Relaxed structures: FrLiPo

In FrLiPo, one Li atom in 8 was replaced by Na or Pt. All runs used one cell of 24 atoms, in which the atoms and the lattice relaxed.

FrLiPo (P4/nmm), relaxed in PBEsol:
{"group": "P4/nmm", "origin": 2, "cell": {"a": 5.146, "c": 8.471}, "sites": [["Fr", "2c", 0.25, 0.25, 0.3386], ["Li", "2a", 0.25, 0.75, 0], ["Po", "2c", 0.25, 0.25, 0.8268]]}

FrLiPo (P4/nmm), relaxed in r2SCAN+rVV10:
{"group": "P4/nmm", "origin": 2, "cell": {"a": 5.166, "c": 8.563}, "sites": [["Fr", "2c", 0.25, 0.25, 0.345], ["Li", "2a", 0.25, 0.75, 0], ["Po", "2c", 0.25, 0.25, 0.8269]]}

Na substituting for Li in FrLiPo (P4/nmm), 1 in 8, relaxed in HSE06:
{"group": "I-4m2", "cell": {"a": 10.505, "c": 17.314}, "sites": [["Fr", "8i", 0, 0.2475, 0.3302], ["Fr", "8i", 0, 0.2508, 0.8314], ["Li", "2b", 0, 0, 0.5], ["Li", "4f", 0, 0.5, 0.0014], ["Li", "8g", 0.2484, 0.2484, 0.5], ["Na", "2a", 0, 0, 0], ["Po", "8i", 0, 0.2505, 0.5854], ["Po", "8i", 0, 0.2592, 0.089]]}

Na substituting for Li in FrLiPo (P4/nmm), 1 in 8, relaxed in PBEsol:
{"group": "I-4m2", "cell": {"a": 10.383, "c": 16.988}, "sites": [["Fr", "8i", 0, 0.2475, 0.33], ["Fr", "8i", 0, 0.2505, 0.8308], ["Li", "2b", 0, 0, 0.5], ["Li", "4f", 0, 0.5, 0.0006], ["Li", "8g", 0.249, 0.249, 0.5], ["Na", "2a", 0, 0, 0], ["Po", "8i", 0, 0.2508, 0.5866], ["Po", "8i", 0, 0.2597, 0.0904]]}

Na substituting for Li in FrLiPo (P4/nmm), 1 in 8, relaxed in r2SCAN:
{"group": "I-4m2", "cell": {"a": 10.546, "c": 17.354}, "sites": [["Fr", "8i", 0, 0.2472, 0.3292], ["Fr", "8i", 0, 0.2508, 0.8304], ["Li", "2b", 0, 0, 0.5], ["Li", "4f", 0, 0.5, 0.0016], ["Li", "8g", 0.2484, 0.2484, 0.5], ["Na", "2a", 0, 0, 0], ["Po", "8i", 0, 0.2505, 0.5857], ["Po", "8i", 0, 0.2585, 0.0891]]}

Na substituting for Li in FrLiPo (P4/nmm), 1 in 8, relaxed in r2SCAN+rVV10:
{"group": "I-4m2", "cell": {"a": 10.422, "c": 17.151}, "sites": [["Fr", "8i", 0, 0.2474, 0.3272], ["Fr", "8i", 0, 0.2503, 0.8281], ["Li", "2b", 0, 0, 0.5], ["Li", "4f", 0, 0.5, 0.0009], ["Li", "8g", 0.2487, 0.2487, 0.5], ["Na", "2a", 0, 0, 0], ["Po", "8i", 0, 0.2507, 0.5865], ["Po", "8i", 0, 0.2589, 0.0897]]}

Pt substituting for Li in FrLiPo (P4/nmm), 1 in 8, spin-polarized, relaxed in HSE06:
{"group": "I-4m2", "cell": {"a": 10.414, "c": 17.129}, "sites": [["Fr", "8i", 0, 0.2425, 0.8337], ["Fr", "8i", 0, 0.2527, 0.3315], ["Li", "2b", 0, 0, 0.5], ["Li", "4f", 0, 0.5, 0.5073], ["Li", "8g", 0.2462, 0.2462, 0.5], ["Po", "8i", 0, 0.2465, 0.5884], ["Po", "8i", 0, 0.2485, 0.0765], ["Pt", "2a", 0, 0, 0]]}

Pt substituting for Li in FrLiPo (P4/nmm), 1 in 8, spin-polarized, relaxed in PBEsol:
{"group": "I-4m2", "cell": {"a": 10.275, "c": 16.819}, "sites": [["Fr", "8i", 0, 0.2429, 0.8327], ["Fr", "8i", 0, 0.2524, 0.3308], ["Li", "2b", 0, 0, 0.5], ["Li", "4f", 0, 0.5, 0.5072], ["Li", "8g", 0.2462, 0.2462, 0.5], ["Po", "8i", 0, 0.2465, 0.5897], ["Po", "8i", 0, 0.2476, 0.0775], ["Pt", "2a", 0, 0, 0]]}

Pt substituting for Li in FrLiPo (P4/nmm), 1 in 8, spin-polarized, relaxed in r2SCAN:
{"group": "I-4m2", "cell": {"a": 10.454, "c": 17.16}, "sites": [["Fr", "8i", 0, 0.2419, 0.8328], ["Fr", "8i", 0, 0.253, 0.3302], ["Li", "2b", 0, 0, 0.5], ["Li", "4f", 0, 0.5, 0.5074], ["Li", "8g", 0.2462, 0.2462, 0.5], ["Po", "8i", 0, 0.2465, 0.5887], ["Po", "8i", 0, 0.2482, 0.0767], ["Pt", "2a", 0, 0, 0]]}

Pt substituting for Li in FrLiPo (P4/nmm), 1 in 8, spin-polarized, relaxed in r2SCAN+rVV10:
{"group": "I-4m2", "cell": {"a": 10.328, "c": 16.936}, "sites": [["Fr", "8i", 0, 0.2419, 0.8308], ["Fr", "8i", 0, 0.253, 0.3274], ["Li", "2b", 0, 0, 0.5], ["Li", "4f", 0, 0.5, 0.5071], ["Li", "8g", 0.246, 0.246, 0.5], ["Po", "8i", 0, 0.2466, 0.5895], ["Po", "8i", 0, 0.249, 0.0779], ["Pt", "2a", 0, 0, 0]]}
